Relaxed structures from a DFT study of the asymmetric 40.5° grain boundary (5 -14 3)/(-5 -13 6) (Σ23) in CsCl-type ScAl

They can include metastable forms and reference structures, such as a clean host or a free molecule. Learned potentials proposed many of the starting structures, and made any amorphous part.

A form of the boundary (142 Al and 142 Sc atoms), relaxed in r2SCAN:
284
Lattice="11.1782 0 -0.006 1.0162 15.4114 -0.0003 1.6419 3.2485 32.4033" pbc="T T T"
Sc 0 0 0
Al 5.589 0 0
Sc 7.066 9.754 0.201
Al 1.53 9.842 0.271
Al 7.608 4.339 0.47
Al 3.57 14.045 0.553
Sc 9.129 14.142 0.614
Sc 1.919 4.345 0.678
Sc 4.065 8.549 0.866
Al 9.703 8.656 0.851
Al 4.522 3.141 1.135
Al 11.724 12.76 1.129
Sc 10.121 3.12 1.249
Sc 6.131 12.811 1.295
Sc 1.004 7.256 1.604
Al 6.609 7.283 1.686
Al 1.496 1.746 1.775
Al 8.71 11.507 1.761
Sc 7.092 1.85 1.872
Sc 3.06 11.573 2.07
Sc 9.168 6.079 2.202
Sc 4.045 0.505 2.32
Al 3.594 6.035 2.265
Al 9.607 0.504 2.373
Al 5.576 10.236 2.71
Sc 11.217 10.323 2.72
Sc 2.036 14.518 3.002
Sc 6.072 4.694 3.067
Al 7.574 14.679 3.071
Al 11.479 4.764 3.284
Sc 8.242 9.141 3.331
Al 2.554 9.025 3.387
Sc 10.146 13.328 3.457
Sc 3.03 3.543 3.659
Al 4.646 13.407 3.739
Al 8.78 3.616 3.804
Sc 5.017 7.72 4.057
Al 10.728 7.764 4.057
Sc 11.226 2.007 4.195
Al 5.513 2.021 4.335
Sc 7.193 12.021 4.332
Al 7.641 6.613 4.612
Al 1.363 12.144 4.611
Al 2.716 0.824 4.769
Sc 2.018 6.471 4.761
Sc 8.17 0.904 4.991
Sc 4.125 10.933 5.2
Al 9.905 11.102 5.186
Al 11.653 14.739 5.398
Al 6.552 9.484 5.657
Sc 6.246 14.756 5.676
Al 4.516 5.386 5.753
Sc 9.931 5.563 5.878
Sc 1.149 9.605 5.928
Al 1.156 3.901 5.982
Al 8.976 13.658 6.029
Sc 7.008 3.962 6.07
Sc 3.106 13.858 6.193
Sc 9.215 8.589 6.352
Sc 3.861 2.684 6.604
Al 9.645 2.737 6.568
Al 3.621 8.033 6.552
Sc 0.908 1.258 7.224
Sc 6.623 6.965 7.22
Al 6.411 1.473 7.328
Al 11.788 7.23 7.366
Sc 7.961 11.344 7.355
Sc 11.239 12.499 7.591
Al 10.566 15.331 7.683
Al 2.724 11.473 7.771
Al 5.245 12.795 7.788
Sc 2.586 5.318 8.019
Al 4.811 15.512 8.036
Sc 5.174 9.906 8.142
Al 8.081 4.808 8.584
Al 10.603 9.798 8.552
Sc 7.975 14.364 8.645
Sc 10.898 4.242 8.744
Al 9.505 7.026 8.68
Al 4.471 7.264 8.95
Sc 5.241 4.324 8.996
Sc 8.587 2.04 9.171
Al 2.852 2.382 9.2
Sc 2.204 8.945 9.215
Sc 2.464 14.286 9.236
Sc 7.978 9.195 9.759
Al 9.28 11.901 9.901
Sc 5.585 1.34 10.114
Al 12.004 6.491 10.08
Al 6.641 6.635 10.138
Al 6.581 11.684 10.058
Al 11.38 1.529 10.172
Sc 3.749 11.723 10.397
Al 5.428 14.163 10.361
Sc 10.765 14.382 10.413
Al 7.18 3.721 10.973
Al 3.471 6.165 11.012
Al 10.507 8.562 11
Sc 11.836 11.186 11.025
Sc 1.663 3.933 11.121
Sc 9.15 5.942 11.199
Sc 4.922 8.95 11.264
Sc 3.649 16.152 11.713
Al 9.028 16.247 11.723
Sc 7.913 13.59 11.812
Al 4.394 3.207 11.97
Al 2.127 13.553 11.992
Sc 9.896 3.131 12.178
Sc 1.796 8.145 12.392
Al 7.415 8.085 12.448
Sc 5.849 5.629 12.663
Al 11.471 5.711 12.738
Sc 8.853 10.615 12.688
Al 3.135 10.653 12.928
Al 6.292 15.731 12.928
Sc 4.899 13.035 13.046
Al 10.6 13.014 13.105
Sc 11.772 15.702 13.076
Al 1.267 2.594 13.578
Sc 6.863 2.729 13.61
Sc 2.912 5.076 13.833
Al 4.233 7.713 13.92
Sc 9.911 7.771 13.925
Al 8.512 5.148 13.967
Sc 5.868 10.126 14.043
Al 11.546 10.214 13.954
Al 3.187 15.148 14.382
Sc 8.828 15.119 14.416
Al 7.439 12.498 14.487
Sc 1.852 12.574 14.644
Sc 3.87 2.152 14.756
Al 9.398 2.106 14.924
Al 1.297 7.118 15.077
Sc 6.854 7.164 15.234
Sc 11.016 4.518 15.256
Al 5.428 4.584 15.362
Al 8.371 9.603 15.541
Sc 2.79 9.588 15.625
Sc 5.805 14.626 15.738
Al 4.457 12.024 15.834
Sc 10.019 12.008 15.761
Al 11.333 14.651 15.815
Al 6.401 1.624 16.202
Sc 11.991 1.624 16.196
Al 2.486 4.009 16.589
Al 9.362 6.636 16.57
Sc 3.8 6.652 16.644
Sc 8.014 4.035 16.666
Sc 11.029 9.073 16.779
Al 5.448 9.057 16.864
Al 8.391 14.076 17.042
Sc 2.803 14.142 17.148
Sc 6.965 11.496 17.17
Al 12.522 11.542 17.327
Al 4.421 16.555 17.48
Sc 9.949 16.508 17.648
Sc 11.968 6.086 17.76
Al 6.38 6.163 17.917
Sc 4.991 3.542 17.988
Al 10.632 3.513 18.023
Al 2.273 8.447 18.45
Sc 7.951 8.534 18.361
Al 5.307 13.512 18.437
Sc 3.908 10.89 18.479
Al 9.586 10.948 18.484
Sc 10.907 13.584 18.571
Sc 6.956 15.931 18.794
Al 12.552 16.067 18.826
Sc 2.047 2.958 19.328
Al 3.219 5.646 19.299
Sc 8.92 5.625 19.358
Al 7.527 2.929 19.476
Al 10.684 8.008 19.476
Sc 4.966 8.046 19.717
Al 2.348 12.949 19.666
Sc 7.97 13.031 19.742
Sc 12.023 10.515 20.012
Al 6.404 10.575 19.956
Sc 3.923 15.529 20.226
Al 11.692 5.107 20.412
Al 9.425 15.453 20.434
Sc 5.906 5.071 20.592
Al 4.791 2.413 20.681
Sc 10.17 2.509 20.691
Sc 8.897 9.711 21.14
Sc 4.669 12.718 21.205
Sc 12.156 14.727 21.283
Sc 1.983 7.474 21.379
Al 3.312 10.098 21.404
Al 10.348 12.495 21.393
Al 6.639 14.94 21.431
Sc 3.054 4.278 21.991
Al 8.391 4.498 22.044
Sc 10.07 6.938 22.007
Al 2.439 17.131 22.232
Al 7.238 6.976 22.346
Al 7.178 12.026 22.266
Al 1.815 12.169 22.325
Sc 8.234 17.32 22.29
Al 4.539 6.759 22.503
Sc 5.841 9.466 22.646
Sc 11.355 4.374 23.168
Sc 11.615 9.715 23.189
Al 10.967 16.278 23.204
Sc 5.232 16.62 23.233
Sc 8.578 14.336 23.408
Al 9.348 11.397 23.454
Al 4.314 11.634 23.724
Sc 2.921 14.418 23.66
Sc 5.844 4.296 23.759
Al 5.738 13.853 23.82
Al 3.216 8.863 23.852
Sc 8.645 8.754 24.262
Al 9.008 3.148 24.368
Sc 11.233 13.343 24.385
Al 8.574 5.866 24.617
Al 11.095 7.187 24.633
Al 3.253 3.329 24.721
Sc 2.58 6.161 24.813
Sc 5.858 7.316 25.049
Al 2.031 11.43 25.038
Al 7.409 17.187 25.076
Sc 7.196 11.695 25.184
Sc 12.911 17.402 25.18
Al 4.174 15.924 25.836
Sc 9.958 15.977 25.8
Al 10.198 10.627 25.852
Sc 4.604 10.071 26.052
Sc 10.713 4.802 26.211
Sc 6.811 14.699 26.334
Al 4.843 5.002 26.375
Al 12.663 14.76 26.422
Sc 12.671 9.055 26.476
Sc 3.888 13.098 26.526
Sc 7.574 3.904 26.728
Al 7.267 9.177 26.747
Al 9.303 13.275 26.651
Al 2.166 3.921 27.006
Al 3.914 7.558 27.218
Sc 9.694 7.727 27.204
Sc 5.649 17.756 27.413
Sc 11.801 12.189 27.643
Al 11.103 17.837 27.635
Al 12.456 6.516 27.794
Al 6.178 12.047 27.793
Sc 6.626 6.639 28.072
Al 8.306 16.639 28.069
Sc 2.593 16.654 28.209
Al 3.091 10.897 28.347
Sc 8.802 10.94 28.347
Al 5.039 15.044 28.6
Al 9.173 5.253 28.665
Sc 10.789 15.117 28.745
Sc 3.673 5.333 28.947
Al 11.265 9.636 29.017
Sc 5.577 9.52 29.073
Al 2.34 13.896 29.12
Al 6.245 3.981 29.333
Sc 7.747 13.967 29.337
Sc 11.783 4.142 29.402
Sc 2.602 8.337 29.685
Al 8.243 8.424 29.694
Al 4.212 18.156 30.031
Al 10.225 12.626 30.139
Sc 9.774 18.156 30.084
Sc 4.651 12.581 30.202
Sc 10.759 7.087 30.334
Sc 6.727 16.81 30.532
Al 5.109 7.153 30.643
Al 12.323 16.915 30.629
Al 7.21 11.378 30.718
Sc 12.815 11.404 30.8
Sc 7.688 5.849 31.109
Sc 3.698 15.541 31.155
Al 2.095 5.9 31.276
Al 9.297 15.519 31.269
Sc 9.754 10.111 31.538
Al 4.116 10.004 31.554
Sc 11.9 14.315 31.727
Sc 4.69 4.518 31.79
Al 10.249 4.615 31.851
Al 6.211 14.321 31.934
Al 12.289 8.818 32.133
Sc 6.753 8.906 32.203

A form of the boundary (144 Al and 144 Sc atoms), relaxed in r2SCAN:
288
Lattice="11.1782 0 -0.003 1.0162 15.4114 -0.0034 1.5241 2.8618 32.7139" pbc="T T T"
Sc 0 0 0
Al 5.589 0 0
Al 1.528 9.841 0.222
Sc 7.086 9.8 0.169
Al 7.604 4.316 0.517
Al 3.587 14.035 0.54
Sc 9.153 14.137 0.583
Sc 1.954 4.343 0.666
Sc 4.08 8.57 0.841
Al 9.683 8.645 0.834
Al 11.722 12.75 1.133
Al 4.527 3.073 1.201
Sc 10.138 3.091 1.262
Sc 6.146 12.799 1.273
Sc 0.995 7.279 1.601
Al 6.578 7.33 1.679
Al 1.529 1.76 1.839
Al 8.715 11.527 1.809
Sc 7.098 1.818 1.881
Sc 3.069 11.543 1.994
Sc 9.141 6.104 2.196
Al 3.56 6.114 2.295
Sc 4.069 0.42 2.373
Al 9.613 0.461 2.408
Al 5.575 10.222 2.701
Sc 11.234 10.275 2.674
Sc 2.059 14.535 2.953
Sc 6.049 4.765 3.054
Al 7.658 14.593 3.054
Al 11.491 4.826 3.241
Sc 8.224 9.132 3.323
Al 2.589 9.013 3.361
Sc 10.211 13.268 3.497
Sc 3.015 3.616 3.659
Al 4.61 13.288 3.706
Al 8.714 3.679 3.757
Sc 5.033 7.709 4.137
Al 10.694 7.736 4.06
Sc 11.132 2.114 4.201
Al 5.456 2.138 4.257
Sc 7.134 11.997 4.392
Al 1.496 12.09 4.493
Al 2.575 0.945 4.737
Al 7.694 6.608 4.65
Sc 1.993 6.508 4.829
Sc 8.095 0.978 4.923
Al 9.873 10.958 5.121
Sc 4.145 10.841 5.224
Al 11.676 14.892 5.318
Sc 6.185 14.875 5.55
Al 6.619 9.436 5.726
Al 4.467 5.339 5.793
Sc 10.008 5.498 5.872
Sc 1.174 9.558 5.905
Al 1.24 3.863 6.017
Sc 6.959 3.95 6.05
Al 8.853 13.727 5.955
Sc 3.143 13.926 6.106
Sc 9.259 8.496 6.429
Sc 3.897 2.587 6.66
Al 9.547 2.726 6.673
Al 3.631 7.958 6.682
Sc 11.248 12.65 7.134
Sc 0.814 1.261 7.307
Sc 6.612 6.885 7.262
Al 6.51 1.486 7.447
Sc 8.119 11.296 7.381
Al 11.878 7.25 7.509
Al 10.347 15.427 7.522
Al 5.296 12.713 7.573
Al 2.803 11.384 7.711
Al 4.979 15.438 8.046
Sc 2.614 5.217 8.115
Sc 5.257 9.796 8.24
Al 8.127 4.7 8.566
Sc 7.975 14.32 8.662
Sc 10.943 4.193 8.757
Al 9.477 6.971 8.834
Sc 10.797 9.648 8.84
Sc 5.289 4.207 9.064
Al 4.525 7.136 9.065
Al 2.891 2.21 9.324
Sc 2.64 14.356 9.255
Sc 8.69 1.977 9.371
Sc 2.394 8.943 9.451
Al 12.344 11.975 9.568
Al 6.698 11.881 9.661
Sc 7.916 9.267 9.962
Al 9.461 11.851 10.041
Al 6.736 6.547 10.218
Al 11.988 6.47 10.172
Sc 5.638 1.221 10.269
Al 11.472 1.439 10.277
Sc 10.81 14.391 10.275
Al 5.403 14.096 10.379
Sc 3.881 11.55 10.482
Al 7.16 3.591 11.106
Al 3.42 5.979 11.07
Sc 1.634 3.806 11.222
Sc 9.167 5.654 11.279
Al 10.322 8.285 11.43
Sc 4.851 8.502 11.569
Sc 7.83 13.449 11.797
Sc 11.894 10.725 11.874
Al 2.007 13.403 11.873
Sc 3.656 16.041 11.925
Al 9.068 16.054 11.891
Al 6.32 10.934 11.997
Al 4.392 3.106 12.08
Sc 9.897 2.938 12.352
Al 7.544 7.914 12.636
Sc 1.81 7.892 12.692
Sc 5.846 5.545 12.771
Al 11.435 5.493 12.878
Sc 8.963 10.465 12.905
Al 10.483 13.017 12.965
Al 3.376 10.468 13.094
Al 6.315 15.584 13.083
Sc 4.715 13.104 13.153
Sc 11.796 15.547 13.212
Sc 6.838 2.546 13.741
Al 1.229 2.492 13.76
Sc 2.88 4.909 13.955
Al 8.458 4.928 14.065
Sc 9.905 7.446 14.229
Al 4.238 7.422 14.316
Sc 5.897 9.769 14.471
Al 11.396 9.846 14.458
Al 7.268 12.323 14.476
Sc 1.726 12.426 14.566
Sc 8.786 14.902 14.594
Al 3.137 15.024 14.61
Sc 3.845 1.974 14.907
Al 9.366 1.923 15.087
Al 5.384 4.41 15.449
Al 1.343 6.91 15.443
Sc 10.948 4.399 15.459
Sc 6.9 6.939 15.488
Al 8.503 9.494 15.648
Sc 2.745 9.453 15.655
Sc 9.914 11.982 15.729
Al 4.346 11.873 15.775
Sc 5.783 14.429 15.917
Al 11.326 14.492 15.99
Al 7.363 16.839 16.354
Sc 12.952 16.839 16.351
Al 2.383 3.774 16.725
Sc 7.927 3.838 16.798
Al 9.363 6.393 16.94
Sc 3.795 6.284 16.986
Al 5.207 8.772 17.067
Sc 10.964 8.814 17.059
Sc 6.809 11.328 17.227
Al 12.367 11.357 17.272
Sc 2.761 13.867 17.256
Al 8.326 13.856 17.266
Al 4.344 16.344 17.628
Sc 9.865 16.293 17.808
Al 10.573 3.242 18.105
Sc 4.923 3.364 18.12
Sc 11.984 5.841 18.149
Al 6.441 5.943 18.239
Sc 7.813 8.497 18.244
Al 2.313 8.421 18.257
Al 9.472 10.844 18.399
Sc 3.805 10.82 18.486
Al 5.252 13.339 18.65
Sc 10.83 13.357 18.76
Sc 6.872 15.721 18.973
Al 12.48 15.774 18.955
Sc 1.914 2.719 19.503
Al 7.394 2.683 19.632
Sc 8.995 5.163 19.562
Al 10.334 7.798 19.621
Al 3.226 5.249 19.749
Sc 4.746 7.802 19.81
Al 2.275 12.773 19.837
Sc 7.863 12.721 19.944
Sc 11.9 10.375 20.023
Al 6.166 10.352 20.079
Sc 3.812 15.329 20.363
Al 9.318 15.16 20.635
Al 7.389 7.333 20.718
Al 4.642 2.213 20.824
Sc 10.054 2.225 20.79
Al 11.702 4.863 20.842
Sc 1.816 7.542 20.841
Sc 5.88 4.818 20.918
Sc 8.858 9.764 21.146
Al 3.388 9.981 21.285
Sc 4.543 12.613 21.436
Sc 12.076 14.461 21.493
Al 10.29 12.288 21.645
Al 6.55 14.675 21.608
Sc 9.829 6.717 22.233
Al 8.306 4.17 22.336
Sc 2.9 3.876 22.439
Al 2.237 16.828 22.438
Sc 8.072 17.045 22.446
Al 6.974 11.719 22.497
Al 1.721 11.797 22.543
Al 4.248 6.415 22.674
Sc 5.793 9 22.753
Al 1.366 6.292 23.147
Al 7.011 6.386 23.054
Sc 11.315 9.323 23.264
Sc 5.02 16.289 23.344
Al 10.818 16.057 23.391
Sc 11.07 3.91 23.46
Al 9.184 11.131 23.65
Sc 8.421 14.06 23.651
Sc 2.913 8.618 23.875
Al 4.232 11.296 23.881
Sc 2.766 14.074 23.958
Sc 5.735 3.947 24.052
Al 5.583 13.567 24.149
Sc 8.452 8.47 24.474
Sc 11.096 13.05 24.6
Al 8.731 2.829 24.669
Al 10.907 6.882 25.004
Al 8.413 5.553 25.142
Al 3.363 2.84 25.193
Al 1.831 11.017 25.206
Sc 5.59 6.971 25.334
Al 7.199 16.781 25.268
Sc 12.896 17.006 25.407
Sc 7.097 11.382 25.453
Sc 2.462 5.617 25.581
Al 10.079 10.309 26.033
Al 4.163 15.541 26.041
Sc 9.813 15.679 26.055
Sc 4.45 9.771 26.286
Sc 10.567 4.34 26.609
Sc 6.75 14.316 26.665
Al 12.47 14.404 26.698
Al 4.857 4.539 26.76
Sc 12.536 8.709 26.81
Sc 3.702 12.769 26.843
Al 9.243 12.927 26.922
Al 7.091 8.831 26.989
Sc 7.525 3.392 27.165
Al 2.034 3.375 27.397
Sc 9.565 7.426 27.491
Al 3.837 7.308 27.594
Sc 5.615 17.289 27.792
Sc 11.717 11.759 27.886
Al 11.135 17.322 27.978
Al 6.016 11.658 28.064
Al 12.213 6.177 28.222
Sc 6.576 6.269 28.323
Al 8.254 16.128 28.458
Sc 2.577 16.153 28.514
Sc 8.676 10.558 28.578
Al 3.016 10.531 28.655
Al 9.099 4.978 29.009
Al 4.996 14.587 28.958
Sc 10.694 14.651 29.056
Sc 3.499 4.999 29.218
Sc 5.486 9.135 29.392
Al 11.12 9.253 29.354
Al 2.218 13.441 29.474
Al 6.052 3.674 29.661
Sc 7.661 13.501 29.661
Sc 11.65 3.732 29.762
Sc 2.475 7.992 30.041
Al 8.135 8.045 30.014
Al 4.096 17.806 30.307
Sc 9.641 17.847 30.342
Al 10.149 12.152 30.42
Sc 4.569 12.163 30.519
Sc 10.641 6.723 30.721
Sc 6.612 16.448 30.834
Al 4.994 6.74 30.906
Al 12.18 16.506 30.876
Al 7.132 10.936 31.036
Sc 12.715 10.987 31.114
Sc 7.564 5.468 31.442
Sc 3.571 15.175 31.453
Al 9.183 15.193 31.514
Al 1.988 5.517 31.582
Al 4.027 9.622 31.881
Sc 9.63 9.697 31.874
Sc 11.755 13.924 32.049
Sc 4.557 4.13 32.132
Al 10.123 4.232 32.175
Al 6.106 13.951 32.198
Al 12.182 8.426 32.493
Sc 6.624 8.467 32.546

A form of the boundary (141 Al and 141 Sc atoms), relaxed in r2SCAN:
282
Lattice="11.1782 0 0.001 1.0162 15.4114 -0.0087 -2.1658 6.5457 32.2786" pbc="T T T"
Al 0.508 7.706 0
Sc 6.097 7.706 0
Sc 0.991 2.134 0.233
Al 6.622 2.157 0.257
Al 2.48 11.947 0.484
Sc 8.044 11.987 0.468
Sc 3.077 6.438 0.696
Al 8.702 6.452 0.661
Al 3.563 0.9 0.801
Sc 9.157 0.904 0.854
Al 10.652 10.736 1.032
Sc 5.041 10.688 1.129
Al 5.677 5.109 1.366
Sc 11.217 5.17 1.394
Al 1.508 15.004 1.54
Sc 7.058 15.016 1.578
Al 7.607 9.469 1.804
Al 2.581 3.837 1.912
Sc 1.975 9.45 1.888
Sc 8.25 3.878 1.955
Al 9.616 13.772 2.111
Sc 4.043 13.744 2.175
Sc 10.187 8.213 2.504
Al 4.499 8.161 2.583
Sc 5.081 2.536 2.723
Al 10.696 2.496 2.725
Sc 0.973 12.44 2.931
Al 6.507 12.452 2.959
Sc 7.148 6.975 3.139
Sc 2.124 1.317 3.258
Al 7.701 1.317 3.311
Al 1.578 6.951 3.26
Sc 9.167 11.268 3.455
Al 3.56 11.249 3.613
Sc 4.051 5.537 3.719
Al 9.696 5.653 3.849
Sc 11.204 15.28 3.94
Al 5.554 15.331 4.079
Al 6.695 4.37 4.257
Sc 6.039 9.907 4.305
Sc 1.061 4.308 4.351
Al 0.365 10.014 4.482
Sc 8.125 14.163 4.629
Al 2.63 14.24 4.677
Al 8.699 8.887 5
Sc 9.134 3.074 5.138
Al 3.506 3.059 5.238
Sc 3.023 8.799 5.2
Al 5.373 7.323 5.524
Al 10.624 12.791 5.487
Al 0.479 1.671 5.572
Sc 5.112 12.756 5.596
Sc 6.145 1.839 5.747
Sc 11.17 7.483 5.717
Al 7.79 11.555 5.944
Sc 2.011 11.819 6.047
Al 2.595 5.969 6.195
Sc 8.051 6.231 6.157
Al 9.743 15.869 6.262
Sc 4.114 15.932 6.475
Sc 5.25 4.78 6.65
Al 10.635 4.897 6.717
Al 6.679 14.825 7.198
Sc 6.659 9.049 7.258
Sc 9.95 10.328 7.363
Sc 1.023 14.869 7.405
Sc 1.648 3.311 7.612
Al 1.475 9.405 7.594
Al 7.672 3.752 7.707
Al 4.039 10.564 7.678
Al 10.112 2.276 7.82
Sc 9.137 13.457 7.819
Al 3.973 7.76 8.086
Al 3.533 13.445 8.064
Al 9.347 7.535 8.297
Sc 6.543 11.975 8.458
Sc 4.659 2.405 8.603
Sc 1.117 6.641 8.656
Sc 8.712 16.461 8.814
Al 3.661 5.123 8.86
Sc 1.066 12.01 8.969
Sc 6.517 6.481 9.08
Al 3.226 16.098 9.06
Sc 10.052 4.651 9.415
Al 8.023 9.421 9.776
Al 10.777 14.567 9.935
Sc 5.584 14.667 9.882
Al 2.483 9.61 10.07
Al 9.564 11.742 10.122
Al 4.173 12.029 10.217
Sc 5.27 9.278 10.301
Al 1.763 4.179 10.43
Sc 10.818 9.038 10.412
Sc 1.08 17.165 10.516
Sc 7.42 3.933 10.68
Al 8.192 14.075 10.845
Al 8.815 6.755 10.913
Al 6.931 17.023 10.94
Sc 3.311 6.909 10.983
Sc 2.294 14.171 11.12
Sc 6.782 11.616 11.523
Al 4.091 16.549 11.604
Al 0.855 11.394 11.693
Sc 4.383 3.864 11.84
Al 6.024 6.269 11.968
Sc 9.568 16.477 11.955
Sc 0.335 6.108 12.059
Al 9.957 3.658 12.202
Al 1.647 8.676 12.487
Sc 7.479 8.654 12.548
Al 4.78 13.546 12.602
Al 9.403 10.847 12.707
Sc 3.495 10.894 12.686
Sc 10.45 13.521 12.663
Al 0.944 15.876 13.231
Sc 1.45 3.013 13.256
Sc 6.557 15.751 13.3
Al 6.858 3.009 13.378
Al 2.837 5.566 13.537
Al 10.154 8.192 13.517
Sc 8.417 5.616 13.59
Sc 4.424 8.035 13.652
Al 1.866 13.116 13.993
Sc 7.522 12.959 14.097
Al 5.958 10.458 14.176
Sc 0.55 10.522 14.342
Sc 3.545 15.502 14.42
Al 9.169 15.323 14.56
Al 5.063 17.978 14.601
Al -0.105 5.003 14.74
Sc 10.538 17.898 14.791
Sc 5.457 5.07 14.866
Sc 1.4 7.512 15.076
Al 6.875 7.563 15.171
Sc 8.591 9.962 15.362
Sc 4.394 12.513 15.359
Al 10.075 12.611 15.391
Al 3.15 9.897 15.512
Al 6.044 14.804 15.936
Sc 0.519 14.91 15.974
Al 2.035 17.43 16
Sc 7.557 17.394 16.063
Sc 2.474 4.545 16.219
Al 7.997 4.509 16.283
Sc 9.513 7.028 16.308
Al 3.987 7.135 16.347
Al 6.882 12.042 16.77
Al -0.044 9.327 16.892
Sc 5.637 9.426 16.923
Sc 1.441 11.977 16.92
Al 3.157 14.376 17.111
Sc 8.632 14.427 17.206
Sc 4.575 16.868 17.417
Sc -0.506 4.04 17.491
Al 10.137 16.936 17.543
Al 4.968 3.96 17.682
Al 0.862 6.616 17.722
Sc 6.486 6.437 17.862
Sc 9.481 11.417 17.94
Al 4.074 11.481 18.107
Sc 2.51 8.98 18.185
Al 8.166 8.823 18.289
Sc 5.607 13.903 18.631
Sc 1.615 16.322 18.692
Al 7.194 16.372 18.745
Al -0.123 13.747 18.765
Al 3.174 18.93 18.904
Sc 3.475 6.188 18.983
Sc 8.582 18.926 19.027
Al 9.088 6.063 19.051
Sc -0.419 8.418 19.619
Sc 6.536 11.044 19.596
Al 0.629 11.092 19.576
Al 5.252 8.393 19.68
Sc 2.553 13.285 19.734
Al 8.384 13.263 19.795
Al 0.075 18.281 20.08
Sc 9.696 15.83 20.223
Sc 0.464 5.461 20.328
Al 4.008 15.67 20.315
Sc 5.649 18.074 20.443
Al 9.177 10.544 20.59
Al 5.941 5.39 20.679
Sc 3.249 10.323 20.759
Sc 7.738 7.768 21.163
Al 3.101 4.916 21.343
Sc 6.721 15.03 21.3
Al 1.839 7.863 21.437
Al 1.217 15.183 21.369
Sc 2.612 18.005 21.603
Sc 8.951 4.773 21.767
Sc -0.787 12.901 21.871
Al 8.269 17.76 21.853
Sc 4.761 12.66 21.981
Al 5.859 9.91 22.065
Al 0.467 10.196 22.16
Al 7.548 12.328 22.213
Al -0.745 7.372 22.348
Sc 4.447 7.271 22.401
Al 2.008 12.517 22.507
Sc -0.02 17.287 22.868
Al 6.805 5.841 23.222
Sc 3.514 15.458 23.203
Sc 8.965 9.929 23.313
Al 6.371 16.815 23.423
Sc 1.32 5.478 23.469
Sc 8.915 15.297 23.627
Sc 5.372 19.534 23.679
Sc 3.488 9.963 23.824
Al 0.684 14.404 23.985
Al 6.498 8.494 24.219
Al 6.059 14.179 24.197
Sc 0.895 8.482 24.463
Al -0.081 19.663 24.462
Al 5.993 11.375 24.604
Al 2.359 18.186 24.576
Al 8.556 12.533 24.688
Sc 8.383 18.627 24.671
Sc 9.009 7.069 24.877
Sc 0.082 11.611 24.919
Sc 3.373 12.889 25.024
Al 3.353 7.114 25.084
Al -0.603 17.041 25.566
Sc 4.781 17.159 25.633
Sc 5.917 6.007 25.808
Al 0.288 6.069 26.021
Sc 1.98 15.707 26.126
Al 7.437 15.97 26.088
Sc 8.02 10.12 26.236
Al 2.242 10.383 26.338
Sc 3.886 20.1 26.535
Sc -1.139 14.456 26.565
Sc 4.92 9.183 26.686
Al 9.553 20.267 26.711
Al -0.592 9.148 26.795
Al 4.658 14.615 26.759
Al 6.526 18.88 27.044
Sc 7.009 13.139 27.083
Sc 0.897 18.864 27.144
Al 1.332 13.052 27.282
Al 7.402 7.699 27.605
Sc 1.906 7.776 27.653
Al 9.667 11.925 27.8
Sc 8.97 17.631 27.931
Sc 3.992 12.032 27.977
Al 3.336 17.569 28.025
Al 4.478 6.608 28.204
Sc -1.173 6.659 28.342
Al 0.336 16.285 28.433
Sc 5.98 16.402 28.564
Al 6.471 10.69 28.669
Sc 0.864 10.67 28.827
Al 8.454 14.988 29.022
Al 2.331 20.622 28.972
Sc 7.907 20.622 29.024
Sc 2.884 14.964 29.143
Al 3.525 9.487 29.323
Sc 9.058 9.499 29.352
Al -0.665 19.443 29.558
Sc 4.95 19.402 29.56
Al 5.532 13.778 29.699
Sc -0.156 13.725 29.779
Sc 5.988 8.195 30.107
Al 0.415 8.166 30.172
Sc 1.782 18.061 30.328
Sc 8.057 12.489 30.395
Al 7.45 18.102 30.37
Al 2.424 12.47 30.478
Sc 2.973 6.923 30.704
Al 8.524 6.935 30.743
Sc -1.186 16.769 30.888
Al 4.355 16.829 30.917
Sc 4.99 11.251 31.153
Al -0.62 11.202 31.251
Sc 0.874 21.035 31.429
Al 6.469 21.039 31.481
Al 1.329 15.487 31.621
Sc 6.955 15.501 31.586
Sc 1.987 9.951 31.814
Al 7.551 9.992 31.799
Al 3.41 19.781 32.025
Sc 9.041 19.804 32.05
